Relaxed structures from a DFT study of these cases:
- tetraisopropoxohafnium adsorbed on a full inhibitor layer of butanethiol (bound by BuSH → C4H9* + S* + ½ H2; 2.7 per nm²) on bare W(110)
- the reaction [S]* + Hf(OiPr)4 → OiPr* + [S]Hf(OiPr)3* (Hf(OiPr)4 = tetraisopropoxohafnium) at a full inhibitor layer of butanethiol (bound by BuSH → C4H9* + S* + ½ H2; 2.7 per nm²) on bare W(110)
- the reaction Hf(OiPr)4 → Hf(OiPr)3* + OiPr* (Hf(OiPr)4 = tetraisopropoxohafnium) at a full inhibitor layer of butanethiol (bound by BuSH → C4H9* + S* + ½ H2; 2.7 per nm²) on bare W(110)
- the reaction Hf(OiPr)4 → C12H27HfO4* + H* (by C-H scission; Hf(OiPr)4 = tetraisopropoxohafnium) at a full inhibitor layer of butanethiol (bound by BuSH → C4H9* + S* + ½ H2; 2.7 per nm²) on bare W(110)
- tetraisopropoxohafnium adsorbed on a full inhibitor layer of butanethiol (bound by BuSH → C4H9* + S* + ½ H2; 2.7 per nm²), less one molecule per cell, on bare W(110)
- the reaction Hf(OiPr)4 → Hf(OiPr)3* + OiPr* (Hf(OiPr)4 = tetraisopropoxohafnium) at a full inhibitor layer of butanethiol (bound by BuSH → C4H9* + S* + ½ H2; 2.7 per nm²), less one molecule per cell, on bare W(110)
- the reaction Hf(OiPr)4 → C12H27HfO4* + H* (by C-H scission; Hf(OiPr)4 = tetraisopropoxohafnium) at a full inhibitor layer of butanethiol (bound by BuSH → C4H9* + S* + ½ H2; 2.7 per nm²), less one molecule per cell, on bare W(110)
- the reaction [S]* + Hf(OiPr)4 → OiPr* + [S]Hf(OiPr)3 (Hf(OiPr)4 = tetraisopropoxohafnium) at a full inhibitor layer of butanethiol (bound by BuSH → C4H9* + S* + ½ H2; 2.7 per nm²), less one molecule per cell, on bare W(110)

They can include metastable forms and reference structures, such as a clean host or a free molecule. Learned potentials proposed many of the starting structures, and made any amorphous part.

A slab (C28H64HfO4S4W84), relaxed in r2SCAN+rVV10 with the first 42 atoms held:
185
Lattice="12.9382 0 0 -5.9863 11.47 0 0 0 30" pbc="T T F"
W 3.862 0.273 6
W 11.586 0.819 6
W 6.373 1.365 6
W 1.159 1.912 6
W 8.883 2.458 6
W 3.669 3.004 6
W -1.545 3.55 6
W 6.179 4.096 6
W 0.965 4.643 6
W 8.69 5.189 6
W 3.476 5.735 6
W -1.738 6.281 6
W 5.986 6.827 6
W 0.772 7.374 6
W 8.497 7.92 6
W 3.283 8.466 6
W -1.931 9.012 6
W 5.793 9.558 6
W 0.579 10.104 6
W -4.635 10.651 6
W 3.09 11.197 6
W 0 0 8.235
W 7.724 0.546 8.235
W 2.51 1.092 8.235
W 10.235 1.639 8.235
W 5.021 2.185 8.235
W -0.193 2.731 8.235
W 7.531 3.277 8.235
W 2.317 3.823 8.235
W 10.042 4.37 8.235
W 4.828 4.916 8.235
W -0.386 5.462 8.235
W 7.338 6.008 8.235
W 2.124 6.554 8.235
W -3.09 7.101 8.235
W 4.635 7.647 8.235
W -0.579 8.193 8.235
W 7.145 8.739 8.235
W 1.931 9.285 8.235
W -3.283 9.832 8.235
W 4.441 10.378 8.235
W -0.772 10.924 8.235
W -1.538 3.539 10.413
W 0.576 10.113 10.445
W 3.87 0.266 10.47
W 11.587 0.819 10.471
W 6.368 1.363 10.469
W 1.162 1.907 10.476
W 8.883 2.452 10.478
W 3.671 2.985 10.495
W 6.186 4.108 10.493
W 0.978 4.637 10.461
W 8.703 5.194 10.467
W 3.473 5.752 10.497
W -1.742 6.284 10.491
W 5.969 6.833 10.466
W 0.77 7.369 10.481
W 8.482 7.917 10.481
W 3.269 8.472 10.461
W -1.943 9.004 10.49
W 5.785 9.556 10.474
W -4.629 10.659 10.495
W 3.09 11.203 10.472
W 7.789 0.516 12.649
W -0.2 2.739 12.614
W 7.546 3.235 12.635
W 10.051 4.321 12.601
W -0.426 5.45 12.633
W 7.14 8.75 12.637
W 1.915 9.245 12.604
W 4.459 10.406 12.635
W -0.779 10.924 12.62
W 2.577 1.087 12.692
W 10.276 1.629 12.694
W 5.081 2.202 12.724
W 2.344 3.873 12.651
W 4.78 4.875 12.65
W 7.335 6.058 12.698
W 2.095 6.559 12.711
W -3.116 7.106 12.713
W 4.628 7.702 12.728
W -0.589 8.262 12.654
W -3.34 9.791 12.734
W -5.948 11.445 12.674
C 9.503 0.355 14.388
C 4.37 0.885 14.389
S 1.385 2.46 14.398
S 8.508 4.671 14.393
S 5.641 6.244 14.435
S -1.392 6.81 14.412
C 2.715 7.931 14.43
C -5.077 9.945 14.435
H 8.405 0.213 14.646
H 10.546 2.344 14.556
H 5.515 2.802 14.644
H 1.661 5.938 14.585
H 2.237 8.943 14.638
H 3.301 0.737 14.682
H -2.799 9.895 14.659
H -5.663 10.874 14.713
H 3.986 10.851 14.719
H -1.14 11.365 14.677
H 3.745 8.066 14.824
H 7.212 9.123 14.832
C 10.056 1.512 15.205
C 1.972 6.867 15.219
C 4.944 1.995 15.253
C -3.787 9.961 15.253
H 0.997 7.258 15.523
H 9.223 2.075 15.64
H 11.986 0.755 15.747
H 4.13 2.571 15.704
H -3.696 10.933 15.744
H 6.744 0.975 15.76
H -3.768 7.883 15.789
H 3.643 5.804 16.061
C 11.121 1.204 16.245
C 5.947 1.51 16.289
H -0.982 3.205 16.29
C -3.669 8.852 16.289
C 2.71 6.258 16.403
H -1.5 8.899 16.364
H 6.992 3.394 16.48
H 1.626 4.383 16.486
H 10.736 0.457 16.947
H 5.447 0.774 16.93
H 2.684 9.428 16.908
C 11.542 2.467 16.984
H 6.61 7.077 17.021
H -4.507 8.948 16.986
C -2.352 8.936 17.049
H 2.543 11.19 17.018
H 1.623 1.638 17.118
C 6.522 2.643 17.122
C 1.856 5.232 17.136
H 2.986 7.076 17.077
H 10.686 2.929 17.485
H 0.908 5.667 17.464
C 2.34 10.25 17.538
H 2.892 0.481 17.566
H -2.29 9.867 17.619
H -0.641 2.244 17.737
H 5.738 3.138 17.701
H 1.259 10.159 17.67
H 7.275 2.279 17.825
H -2.246 8.108 17.752
C 2.267 1.301 17.932
H 7.889 5.129 17.871
H 8.876 6.592 17.894
H 2.375 4.848 18.018
C 6.754 6.945 18.102
H 2.923 2.128 18.216
H 5.287 5.36 18.155
C 8.001 6.112 18.332
H 4.654 6.95 18.597
C 5.516 6.286 18.686
O 6.922 8.228 18.678
O 4.454 10.188 18.669
O -5.485 11.337 18.705
C 3.057 10.225 18.878
C 1.444 0.837 19.121
H 8.985 0.878 19.213
Hf 6.26 9.92 19.307
H 8.173 5.981 19.404
H 2.766 9.31 19.415
H 0.891 1.701 19.519
H 5.674 6.056 19.744
C 2.703 11.432 19.732
H -3.12 10.864 19.849
H 7.614 0.004 19.925
C 2.324 0.267 20.225
H 3.054 1.006 20.566
H 3.227 11.392 20.688
H -4.268 11.428 21.079
O 6.209 9.899 21.22
H 5.447 7.445 22.017
H 7.211 7.583 21.96
C 6.318 7.883 22.511
C 6.192 9.397 22.536
H 4.048 9.446 22.716
H 7.059 9.82 23.062
C 4.921 9.856 23.23
H 4.85 10.944 23.218
H 6.38 7.48 23.524
H 4.902 9.519 24.268

A slab (C16H36S4W84), relaxed in r2SCAN+rVV10 with the first 42 atoms held:
140
Lattice="12.9382 0 0 -5.9863 11.47 0 0 0 25" pbc="T T F"
W 3.862 0.273 6
W 11.586 0.819 6
W 6.373 1.365 6
W 1.159 1.912 6
W 8.883 2.458 6
W 3.669 3.004 6
W -1.545 3.55 6
W 6.179 4.096 6
W 0.965 4.643 6
W 8.69 5.189 6
W 3.476 5.735 6
W -1.738 6.281 6
W 5.986 6.827 6
W 0.772 7.374 6
W 8.497 7.92 6
W 3.283 8.466 6
W -1.931 9.012 6
W 5.793 9.558 6
W 0.579 10.104 6
W -4.635 10.651 6
W 3.09 11.197 6
W 0 0 8.235
W 7.724 0.546 8.235
W 2.51 1.092 8.235
W 10.235 1.639 8.235
W 5.021 2.185 8.235
W -0.193 2.731 8.235
W 7.531 3.277 8.235
W 2.317 3.823 8.235
W 10.042 4.37 8.235
W 4.828 4.916 8.235
W -0.386 5.462 8.235
W 7.338 6.008 8.235
W 2.124 6.554 8.235
W -3.09 7.101 8.235
W 4.635 7.647 8.235
W -0.579 8.193 8.235
W 7.145 8.739 8.235
W 1.931 9.285 8.235
W -3.283 9.832 8.235
W 4.441 10.378 8.235
W -0.772 10.924 8.235
W -1.555 3.553 10.435
W 0.992 4.628 10.437
W 3.278 8.474 10.45
W 3.872 0.262 10.466
W 11.58 0.823 10.481
W 6.363 1.351 10.463
W 1.16 1.91 10.471
W 8.887 2.462 10.483
W 3.665 2.976 10.487
W 6.182 4.104 10.49
W 8.701 5.199 10.504
W 3.478 5.733 10.474
W -1.735 6.273 10.484
W 5.98 6.84 10.487
W 0.765 7.367 10.489
W 8.481 7.914 10.467
W -1.943 9.001 10.487
W 5.78 9.562 10.454
W 0.571 10.084 10.471
W -4.639 10.663 10.486
W 3.086 11.207 10.463
W 7.767 0.518 12.647
W -0.216 2.73 12.6
W 7.501 3.191 12.63
W 4.755 4.867 12.645
W -0.366 5.419 12.61
W 4.644 7.687 12.647
W 7.181 8.786 12.641
W 1.928 9.27 12.605
W 4.413 10.353 12.643
W -0.789 10.9 12.637
W 6.957 11.447 12.628
W 2.55 1.031 12.7
W 10.264 1.641 12.701
W 5.041 2.187 12.722
W 2.304 3.868 12.664
W 10.02 4.394 12.727
W 7.334 5.983 12.74
W 2.065 6.519 12.651
W -3.131 7.198 12.702
W -0.549 8.198 12.74
W -3.299 9.797 12.682
C 9.493 0.334 14.369
C 4.345 0.864 14.408
S 1.342 2.41 14.398
S -1.783 6.045 14.388
S 5.535 6.312 14.42
C 1.187 8.102 14.414
S 8.283 4.466 14.462
C -4.139 8.671 14.46
H 10.665 2.24 14.584
H 5.461 2.823 14.576
H 1.735 7.107 14.611
H 7.668 8.62 14.638
H 2.041 8.863 14.56
H 8.402 0.226 14.663
H 3.292 0.669 14.731
H -3.873 7.595 14.675
H 3.935 10.789 14.651
H -1.12 11.363 14.681
C 10.158 1.405 15.216
C 4.923 2.011 15.221
H 11.964 0.306 15.541
H -2.535 9.53 15.632
H -4.023 10.478 15.647
H 6.739 1.017 15.738
H 4.109 2.586 15.671
C 0.406 8.322 15.727
H 0.016 9.346 15.712
C -3.628 9.457 15.684
H 9.4 1.985 15.752
H -0.453 7.65 15.791
C 11.256 0.895 16.14
C 5.969 1.606 16.25
H 11.818 1.747 16.532
H 6.463 2.506 16.628
H 1.699 7.105 16.944
H 2.136 8.805 16.918
H 4.198 10.635 16.905
H -3.632 7.779 17.029
C 1.282 8.118 16.964
H 7.814 8.702 17.031
C -4.032 8.799 17.003
H -1.102 11.364 17.033
C 10.704 0.05 17.28
C 5.361 0.808 17.395
H 9.997 0.623 17.886
H 4.6 1.389 17.921
H 5.52 11.177 17.934
H 6.124 0.52 18.121
C -3.544 9.585 18.211
H -2.453 9.646 18.222
H -3.932 10.607 18.197
H -0.347 7.651 18.316
C 0.501 8.337 18.252
H 0.109 9.355 18.304
H 1.127 8.176 19.132
H -3.86 9.119 19.145

A slab (C28H64HfO4S4W84), relaxed in r2SCAN+rVV10 with the first 42 atoms held:
185
Lattice="12.9382 0 0 -5.9863 11.47 0 0 0 30" pbc="T T F"
W 3.862 0.273 6
W 11.586 0.819 6
W 6.373 1.365 6
W 1.159 1.912 6
W 8.883 2.458 6
W 3.669 3.004 6
W -1.545 3.55 6
W 6.179 4.096 6
W 0.965 4.643 6
W 8.69 5.189 6
W 3.476 5.735 6
W -1.738 6.281 6
W 5.986 6.827 6
W 0.772 7.374 6
W 8.497 7.92 6
W 3.283 8.466 6
W -1.931 9.012 6
W 5.793 9.558 6
W 0.579 10.104 6
W -4.635 10.651 6
W 3.09 11.197 6
W 0 0 8.235
W 7.724 0.546 8.235
W 2.51 1.092 8.235
W 10.235 1.639 8.235
W 5.021 2.185 8.235
W -0.193 2.731 8.235
W 7.531 3.277 8.235
W 2.317 3.823 8.235
W 10.042 4.37 8.235
W 4.828 4.916 8.235
W -0.386 5.462 8.235
W 7.338 6.008 8.235
W 2.124 6.554 8.235
W -3.09 7.101 8.235
W 4.635 7.647 8.235
W -0.579 8.193 8.235
W 7.145 8.739 8.235
W 1.931 9.285 8.235
W -3.283 9.832 8.235
W 4.441 10.378 8.235
W -0.772 10.924 8.235
W -1.551 3.566 10.441
W 0.978 4.619 10.43
W 3.287 8.484 10.444
W 3.871 0.263 10.477
W 11.586 0.827 10.483
W 6.377 1.351 10.457
W 1.173 1.924 10.494
W 8.897 2.467 10.483
W 3.67 2.978 10.466
W 6.195 4.109 10.476
W 8.703 5.201 10.5
W 3.461 5.715 10.485
W -1.742 6.294 10.475
W 5.975 6.828 10.465
W 0.767 7.373 10.485
W 8.478 7.927 10.463
W -1.944 9.015 10.47
W 5.784 9.564 10.471
W 0.572 10.084 10.475
W -4.633 10.674 10.502
W 3.094 11.199 10.478
W 7.767 0.516 12.643
W -0.176 2.769 12.61
W 7.523 3.214 12.601
W 4.788 4.849 12.581
W -0.344 5.409 12.599
W 2.107 6.534 12.552
W -3.102 7.181 12.647
W 7.164 8.708 12.604
W 1.882 9.258 12.646
W -0.795 10.936 12.619
W 2.579 1.152 12.677
W 10.262 1.644 12.679
W 5.059 2.202 12.683
W 10.047 4.413 12.713
W 4.649 7.706 12.665
W -3.325 9.799 12.733
W 4.413 10.355 12.664
W 6.964 11.436 12.719
W 7.362 6.04 12.767
W -0.544 8.204 12.775
W 2.33 3.909 12.963
C 9.469 0.382 14.379
C 4.363 0.962 14.377
S 0.829 1.545 14.375
S 5.444 6.211 14.441
S -1.66 6.355 14.37
C -5.012 9.828 14.415
H 10.703 2.258 14.548
S 8.315 4.446 14.499
C 0.828 8.433 14.632
H 1.849 8.969 14.613
H -2.762 10.126 14.613
H -1.221 11.392 14.602
H 8.372 0.284 14.651
H 3.308 0.878 14.717
H 5.735 2.678 14.735
H 7.207 10.646 14.695
H 3.913 10.856 14.709
O 2.437 4.02 14.846
H 7.405 8.913 14.789
H 1.139 7.413 14.906
C 10.086 1.513 15.189
C -3.744 10.077 15.221
C 5.092 1.936 15.306
H 6.664 0.539 15.604
H 9.294 2.162 15.569
H -0.343 9.948 15.649
H -3.819 11.096 15.616
H 0.842 4.976 15.692
H 2.863 6.466 15.713
H 4.371 2.564 15.835
C 0.189 9.026 15.893
H 11.669 0.285 15.954
C 1.829 4.591 15.994
H -2.799 8.3 15.988
C 6.008 1.15 16.235
C 11.029 1.097 16.31
H -2.14 4.314 16.331
H -0.562 8.316 16.258
Hf 7.246 6.069 16.387
C -3.413 9.121 16.365
H 11.697 1.93 16.549
C 2.703 5.722 16.496
H 4.105 8.299 16.545
H 6.029 9.766 16.636
H 1.899 10.085 16.625
H 7.46 2.686 16.731
H -4.331 8.677 16.736
H 5.376 0.443 16.782
H 0.948 2.756 16.757
H 3.682 5.342 16.798
O 6.719 7.866 16.792
C 1.235 9.284 16.976
C 1.656 3.524 17.065
H 1.864 8.394 17.053
C 6.816 1.955 17.226
O 8.965 6.016 17.224
H -2.03 6.607 17.237
H -1.793 10.321 17.172
H 2.617 3.046 17.27
H 3.567 11.347 17.332
C -2.153 4.476 17.41
H 2.232 6.211 17.353
C 5.989 8.932 17.353
C 4.545 8.505 17.522
C -2.715 9.849 17.503
C 10.259 0.682 17.553
O 6.18 5.064 17.638
C -2.672 5.865 17.734
H 7.441 1.295 17.829
H -1.138 4.342 17.792
H 6.156 2.499 17.895
H 10.137 3.726 17.872
H -3.356 10.635 17.914
H 9.687 1.521 17.951
H 1.303 3.982 17.992
H 3.959 9.281 18.017
H 4.494 7.591 18.119
H 10.933 0.335 18.336
H -2.461 9.164 18.314
C 0.699 9.625 18.359
H 0.118 10.548 18.363
H 7.661 9.701 18.496
H 4.458 3.354 18.693
H 0.05 8.828 18.733
C 6.634 9.374 18.658
C 6.119 4.714 19.012
H 1.518 9.749 19.072
H 6.077 10.199 19.103
H 6.861 3.921 19.185
H 3.992 4.979 19.198
C -2.674 6.137 19.229
C 4.732 4.188 19.339
H -3.106 7.117 19.441
H 6.648 8.55 19.371
H -1.655 6.114 19.623
H 7.427 6.327 19.608
H 9.676 5.379 19.751
H 5.699 6.662 19.833
C 6.471 5.894 19.902
H 4.687 3.852 20.378
H 6.542 5.573 20.944

A slab (C28H64HfO4S4W84), relaxed in r2SCAN+rVV10 with the first 42 atoms held:
185
Lattice="12.9382 0 0 -5.9863 11.47 0 0 0 30" pbc="T T F"
W 3.862 0.273 6
W 11.586 0.819 6
W 6.373 1.365 6
W 1.159 1.912 6
W 8.883 2.458 6
W 3.669 3.004 6
W -1.545 3.55 6
W 6.179 4.096 6
W 0.965 4.643 6
W 8.69 5.189 6
W 3.476 5.735 6
W -1.738 6.281 6
W 5.986 6.827 6
W 0.772 7.374 6
W 8.497 7.92 6
W 3.283 8.466 6
W -1.931 9.012 6
W 5.793 9.558 6
W 0.579 10.104 6
W -4.635 10.651 6
W 3.09 11.197 6
W 0 0 8.235
W 7.724 0.546 8.235
W 2.51 1.092 8.235
W 10.235 1.639 8.235
W 5.021 2.185 8.235
W -0.193 2.731 8.235
W 7.531 3.277 8.235
W 2.317 3.823 8.235
W 10.042 4.37 8.235
W 4.828 4.916 8.235
W -0.386 5.462 8.235
W 7.338 6.008 8.235
W 2.124 6.554 8.235
W -3.09 7.101 8.235
W 4.635 7.647 8.235
W -0.579 8.193 8.235
W 7.145 8.739 8.235
W 1.931 9.285 8.235
W -3.283 9.832 8.235
W 4.441 10.378 8.235
W -0.772 10.924 8.235
W -1.548 3.565 10.438
W 0.978 4.619 10.431
W 3.285 8.486 10.443
W 3.873 0.267 10.48
W 11.586 0.827 10.485
W 6.375 1.351 10.456
W 1.175 1.923 10.497
W 8.898 2.468 10.484
W 3.666 2.978 10.471
W 6.191 4.108 10.479
W 8.702 5.2 10.497
W 3.461 5.717 10.486
W -1.74 6.293 10.475
W 5.975 6.828 10.465
W 0.768 7.374 10.484
W 8.478 7.924 10.462
W -1.943 9.017 10.471
W 5.782 9.564 10.468
W 0.571 10.085 10.478
W -4.633 10.67 10.502
W 3.093 11.2 10.477
W 7.764 0.515 12.639
W -0.179 2.772 12.613
W 7.526 3.213 12.597
W 4.788 4.863 12.585
W -0.342 5.414 12.605
W 2.111 6.535 12.554
W -3.103 7.168 12.642
W 7.155 8.721 12.602
W -0.794 10.94 12.626
W 2.576 1.136 12.696
W 10.26 1.641 12.68
W 5.052 2.2 12.704
W 10.053 4.405 12.703
W 4.648 7.704 12.665
W 1.877 9.258 12.652
W -3.312 9.803 12.707
W 4.411 10.356 12.66
W 6.962 11.444 12.716
W 7.368 6.041 12.769
W -0.547 8.21 12.772
W 2.324 3.909 12.953
C 9.453 0.373 14.371
C 4.364 0.956 14.414
S 0.818 1.549 14.381
S 5.464 6.228 14.446
S -1.633 6.407 14.368
C -5.027 9.8 14.405
H 5.569 2.857 14.52
S 8.353 4.417 14.484
H 8.353 0.257 14.636
H 10.689 2.236 14.58
H 3.302 0.835 14.728
C 0.797 8.484 14.651
H 7.246 8.946 14.711
H 1.794 9.06 14.651
H 7.321 10.68 14.75
H 3.903 10.848 14.696
H -1.152 11.435 14.684
O 2.451 4.001 14.845
H -2.806 9.976 14.761
H 1.127 7.474 14.934
C 10.055 1.496 15.203
C 5.021 2.079 15.196
C -3.781 9.7 15.282
H -3.628 8.648 15.539
H 9.255 2.143 15.573
H 6.771 0.949 15.66
H 4.255 2.704 15.662
H 0.851 4.941 15.704
H 2.86 6.454 15.727
H -0.354 10.009 15.691
C 0.099 9.036 15.9
H 11.617 0.253 15.979
C 1.843 4.562 15.997
H -0.723 8.354 16.143
C 6.091 1.634 16.181
Hf 7.491 6.241 16.246
H 4.292 8.498 16.167
C 10.963 1.051 16.342
H -2.055 4.304 16.296
H 2.543 0.069 16.416
H 6.686 2.505 16.467
C 2.713 5.695 16.498
H 11.616 1.877 16.636
C -3.84 10.532 16.574
H 1.035 2.688 16.752
H 3.701 5.313 16.772
O 6.891 8.003 16.755
H 6.151 9.885 16.919
H -4.889 10.667 16.853
O 9.27 6.321 16.964
H 1.799 8.333 16.991
H 1.635 10.07 16.996
H 4.94 0.056 17.115
C 1.687 3.498 17.075
C 1.065 9.137 17.087
H -1.67 6.551 17.221
C 4.581 8.472 17.222
H 3.467 11.256 17.249
H 2.664 3.077 17.33
C 5.499 0.946 17.401
C -2.185 4.479 17.366
O 6.575 5.065 17.431
H 2.259 6.165 17.374
C 6.022 8.904 17.4
H -2.067 9.623 17.422
C 10.141 0.585 17.535
C -2.49 5.944 17.632
H 4.458 7.45 17.584
H 9.926 3.858 17.724
C -3.101 9.827 17.699
H 3.912 9.122 17.787
H 9.546 1.408 17.939
H 4.811 1.602 17.941
H -1.272 4.173 17.883
H -3.575 8.866 17.902
H 1.269 3.951 17.977
H 6.283 0.637 18.096
H 5.272 3.652 18.054
H 10.779 0.208 18.336
H 7.636 2.847 18.369
C 6.041 4.305 18.489
C 0.425 9.043 18.466
H -0.137 8.11 18.566
H -3.094 10.422 18.616
H -0.266 9.863 18.661
C 6.407 9.022 18.867
H 7.44 9.351 18.973
C 7.128 3.452 19.121
H 4.613 5.829 19.058
C -2.623 6.238 19.119
H -2.819 7.297 19.29
H 1.185 9.059 19.251
H 6.304 8.049 19.351
H 5.76 9.733 19.383
C 5.381 5.208 19.517
H 9.49 5.661 19.542
H 7.868 4.094 19.603
H -1.706 5.967 19.647
H 6.705 2.785 19.875
H 6.128 5.856 19.98
H 4.915 4.607 20.302

A slab (C16H36S4W84), relaxed in r2SCAN+rVV10 with the first 42 atoms held:
140
Lattice="12.9382 0 0 -5.9863 11.47 0 0 0 25" pbc="T T F"
W 3.862 0.273 6
W 11.586 0.819 6
W 6.373 1.365 6
W 1.159 1.912 6
W 8.883 2.458 6
W 3.669 3.004 6
W -1.545 3.55 6
W 6.179 4.096 6
W 0.965 4.643 6
W 8.69 5.189 6
W 3.476 5.735 6
W -1.738 6.281 6
W 5.986 6.827 6
W 0.772 7.374 6
W 8.497 7.92 6
W 3.283 8.466 6
W -1.931 9.012 6
W 5.793 9.558 6
W 0.579 10.104 6
W -4.635 10.651 6
W 3.09 11.197 6
W 0 0 8.235
W 7.724 0.546 8.235
W 2.51 1.092 8.235
W 10.235 1.639 8.235
W 5.021 2.185 8.235
W -0.193 2.731 8.235
W 7.531 3.277 8.235
W 2.317 3.823 8.235
W 10.042 4.37 8.235
W 4.828 4.916 8.235
W -0.386 5.462 8.235
W 7.338 6.008 8.235
W 2.124 6.554 8.235
W -3.09 7.101 8.235
W 4.635 7.647 8.235
W -0.579 8.193 8.235
W 7.145 8.739 8.235
W 1.931 9.285 8.235
W -3.283 9.832 8.235
W 4.441 10.378 8.235
W -0.772 10.924 8.235
W -1.551 3.547 10.437
W 8.474 7.911 10.445
W 3.269 8.477 10.439
W 3.876 0.272 10.463
W 11.584 0.825 10.485
W 6.364 1.359 10.459
W 1.157 1.899 10.484
W 8.89 2.466 10.484
W 3.666 2.982 10.493
W 6.181 4.11 10.495
W 0.987 4.627 10.452
W 8.7 5.191 10.488
W 3.478 5.735 10.478
W -1.733 6.275 10.482
W 5.98 6.844 10.483
W 0.76 7.365 10.489
W -1.937 9.008 10.472
W 5.791 9.567 10.483
W 0.565 10.089 10.469
W -4.642 10.656 10.497
W 3.089 11.209 10.465
W 7.752 0.527 12.641
W -0.208 2.71 12.621
W 7.515 3.212 12.622
W -0.366 5.396 12.626
W -3.118 7.168 12.627
W 4.608 7.72 12.626
W 1.917 9.274 12.6
W -3.259 9.786 12.603
W 4.381 10.372 12.631
W -0.768 10.926 12.642
W 2.592 1.055 12.705
W 10.267 1.639 12.708
W 5.051 2.206 12.728
W 2.311 3.867 12.674
W 10.041 4.388 12.704
W 4.763 4.902 12.651
W 7.374 6.06 12.721
W 2.056 6.523 12.652
W 7.148 8.795 12.725
W -5.924 11.407 12.709
W -0.558 8.184 12.758
C 9.458 0.365 14.387
C 4.376 0.891 14.435
S 1.351 2.384 14.408
S 8.315 4.514 14.434
S -1.749 6.283 14.368
S 5.582 6.417 14.399
C 1.185 8.098 14.414
H 5.459 2.883 14.538
H 2.039 8.874 14.519
H 8.358 0.23 14.641
H 10.624 2.27 14.603
H 1.755 7.11 14.602
C 7.336 9.903 14.671
H 3.915 10.842 14.699
H -1.078 11.399 14.713
H 3.324 0.699 14.757
H 7.148 11.013 14.789
H -3.4 9.846 14.851
C 10.029 1.493 15.227
C 4.949 2.063 15.211
H 6.476 9.476 15.21
C -4.322 9.587 15.437
H 9.21 2.106 15.615
H -4.263 8.503 15.578
H 6.764 1.069 15.738
H 4.135 2.637 15.662
H -0.084 9.258 15.707
C 0.489 8.326 15.773
H 11.795 0.483 15.905
H -0.225 7.525 15.971
C 6.033 1.725 16.226
C 10.989 1.082 16.335
H 6.567 2.642 16.495
H -4.031 11.365 16.623
H 11.458 1.982 16.745
H 2.199 9.224 16.722
C -4.177 10.289 16.785
C 1.487 8.415 16.927
H 2.074 7.491 16.967
H -2.108 9.689 17.014
H 3.868 10.844 17.057
H 4.931 0.138 17.211
H -5.121 10.186 17.333
C 10.283 0.304 17.438
C 5.46 1.057 17.467
C -3.033 9.697 17.597
H 9.471 0.891 17.875
H -3.248 8.66 17.866
H 4.751 1.716 17.976
H 10.977 0.043 18.239
H 6.25 0.802 18.176
H 0.237 9.597 18.247
C 0.797 8.659 18.262
H 0.09 7.858 18.489
H -2.847 10.255 18.516
H 1.517 8.713 19.079

A slab (C16H36S4W84), relaxed in r2SCAN+rVV10 with the first 42 atoms held:
140
Lattice="12.9382 0 0 -5.9863 11.47 0 0 0 25" pbc="T T F"
W 3.862 0.273 6
W 11.586 0.819 6
W 6.373 1.365 6
W 1.159 1.912 6
W 8.883 2.458 6
W 3.669 3.004 6
W -1.545 3.55 6
W 6.179 4.096 6
W 0.965 4.643 6
W 8.69 5.189 6
W 3.476 5.735 6
W -1.738 6.281 6
W 5.986 6.827 6
W 0.772 7.374 6
W 8.497 7.92 6
W 3.283 8.466 6
W -1.931 9.012 6
W 5.793 9.558 6
W 0.579 10.104 6
W -4.635 10.651 6
W 3.09 11.197 6
W 0 0 8.235
W 7.724 0.546 8.235
W 2.51 1.092 8.235
W 10.235 1.639 8.235
W 5.021 2.185 8.235
W -0.193 2.731 8.235
W 7.531 3.277 8.235
W 2.317 3.823 8.235
W 10.042 4.37 8.235
W 4.828 4.916 8.235
W -0.386 5.462 8.235
W 7.338 6.008 8.235
W 2.124 6.554 8.235
W -3.09 7.101 8.235
W 4.635 7.647 8.235
W -0.579 8.193 8.235
W 7.145 8.739 8.235
W 1.931 9.285 8.235
W -3.283 9.832 8.235
W 4.441 10.378 8.235
W -0.772 10.924 8.235
W -1.534 3.537 10.414
W 0.575 10.113 10.447
W 3.87 0.266 10.471
W 11.591 0.819 10.476
W 6.369 1.364 10.468
W 1.164 1.906 10.478
W 8.883 2.451 10.478
W 3.669 2.984 10.492
W 6.186 4.107 10.492
W 0.976 4.637 10.463
W 8.702 5.195 10.464
W 3.473 5.755 10.495
W -1.741 6.282 10.495
W 5.97 6.833 10.458
W 0.77 7.368 10.483
W 8.483 7.914 10.478
W 3.268 8.474 10.461
W -1.945 9.001 10.492
W 5.783 9.556 10.472
W -4.628 10.657 10.498
W 3.089 11.204 10.471
W 7.789 0.518 12.645
W -0.197 2.74 12.624
W 7.551 3.245 12.635
W 2.342 3.871 12.645
W 10.061 4.309 12.591
W 4.776 4.876 12.642
W 7.134 8.758 12.634
W 1.91 9.244 12.606
W 4.46 10.419 12.631
W -0.779 10.922 12.618
W 2.577 1.079 12.702
W 10.276 1.626 12.7
W 5.081 2.204 12.722
W -0.424 5.459 12.651
W 7.314 6.066 12.692
W 2.099 6.556 12.704
W -3.125 7.085 12.711
W 4.627 7.705 12.728
W -0.591 8.265 12.658
W -3.333 9.79 12.718
W -5.947 11.448 12.676
C 9.477 0.352 14.392
C 4.383 0.89 14.4
S 1.399 2.471 14.409
S 8.545 4.728 14.374
S 5.619 6.23 14.441
S -1.41 6.854 14.421
C 2.812 7.922 14.391
C -5.078 9.881 14.458
H 10.591 2.289 14.608
H 5.494 2.839 14.596
H 1.648 6.018 14.647
H 8.379 0.218 14.652
H 3.317 0.711 14.692
H 3.859 8.154 14.719
H 2.265 8.882 14.656
H -2.828 9.913 14.741
H 3.953 10.839 14.707
H -1.095 11.389 14.686
H 7.131 9.11 14.817
H -5.56 10.851 14.763
C 10.049 1.483 15.235
C 4.933 2.035 15.23
C 2.28 6.78 15.242
C -3.806 9.694 15.286
H -3.717 8.635 15.543
H 4.105 2.613 15.65
H 3.118 6.177 15.597
H 9.23 2.068 15.666
H 11.887 0.549 15.793
H 6.752 1.081 15.81
H 0.575 7.833 16.016
H 2.187 0.134 16.304
C 11.071 1.086 16.288
C 5.946 1.643 16.296
H -0.862 2.999 16.329
H 6.999 3.534 16.35
C 1.383 7.203 16.399
H 0.213 5.385 16.471
C -3.754 10.54 16.558
H -1.606 10.37 16.809
H 10.601 0.382 16.984
H 5.456 0.956 16.994
C 11.613 2.3 17.029
C 6.5 2.849 17.038
C 0.814 6.003 17.142
H 1.984 7.824 17.073
H -4.662 10.326 17.134
C -2.52 10.224 17.39
H 5.7 3.404 17.535
H 1.614 5.377 17.547
H 10.813 2.83 17.551
H -2.531 9.181 17.716
H -0.57 2.015 17.764
H 7.223 2.548 17.799
H 0.175 6.315 17.97
H -2.462 10.856 18.278
